Relaxed point defects in Th5Ag2Bi (I4/mcm)

Each is one defect in a periodic cell, named by the atoms that it adds and removes. Nearby atoms may have rearranged, and its site needn't be the most stable one. Unless it was free, the lattice is the bulk crystal's, which may come from another functional.

One Bi vacancy (Ag12Bi5Th30), relaxed in r2SCAN:
47
Lattice="3.957 3.957 7.5099 -7.9139 7.9139 0 11.8709 -27.6988 7.5099" pbc="T T T"
Th -0.063 -0.124 0.129
Th 2.717 -6.957 2.184
Th 0.92 -2.572 2.414
Th -1.096 2.412 2.386
Th -2.653 -1.163 2.458
Bi -4.042 3.87 3.306
Bi 3.873 -11.886 3.847
Bi -0.048 -7.932 3.836
Th -0.002 -0.026 4.815
Th 5.076 -14.661 5.207
Th 4.974 -6.5 5.231
Th 1.278 -5.155 5.183
Th 1.458 2.918 5.17
Th -1.371 5.027 5.165
Th 2.69 -9.132 5.288
Th -1.335 -2.929 5.318
Th 2.961 -1.521 5.263
Th 7.866 -15.897 7.421
Th 3.855 -11.914 7.444
Ag 5.236 -8.842 7.393
Ag 0.971 -2.716 7.439
Ag 2.593 0.917 7.424
Ag -0.816 2.54 7.422
Th -0.054 7.839 7.387
Ag 6.82 -20.891 7.547
Ag 4.958 -16.966 7.477
Ag 2.851 -14.973 7.515
Ag 6.874 -12.973 7.513
Ag 2.881 -6.866 7.542
Th 4.047 -3.918 7.485
Ag 0.97 4.944 7.475
Ag 8.812 -18.783 7.585
Ag 4.951 -0.915 7.654
Th 5.08 -14.605 9.714
Th 9.122 -12.936 9.678
Th 2.92 -9.175 9.684
Th 9.173 -21.011 9.763
Th 6.625 -10.621 9.755
Th 5.22 -6.678 9.762
Th 2.606 -1.257 9.772
Th 6.447 -18.773 9.958
Bi 7.986 -15.854 10.865
Bi 11.857 -19.839 11.333
Th 6.765 -13.228 12.628
Th 9.05 -18.531 12.7
Th 10.575 -14.732 12.676
Th 5.078 -9.118 12.743
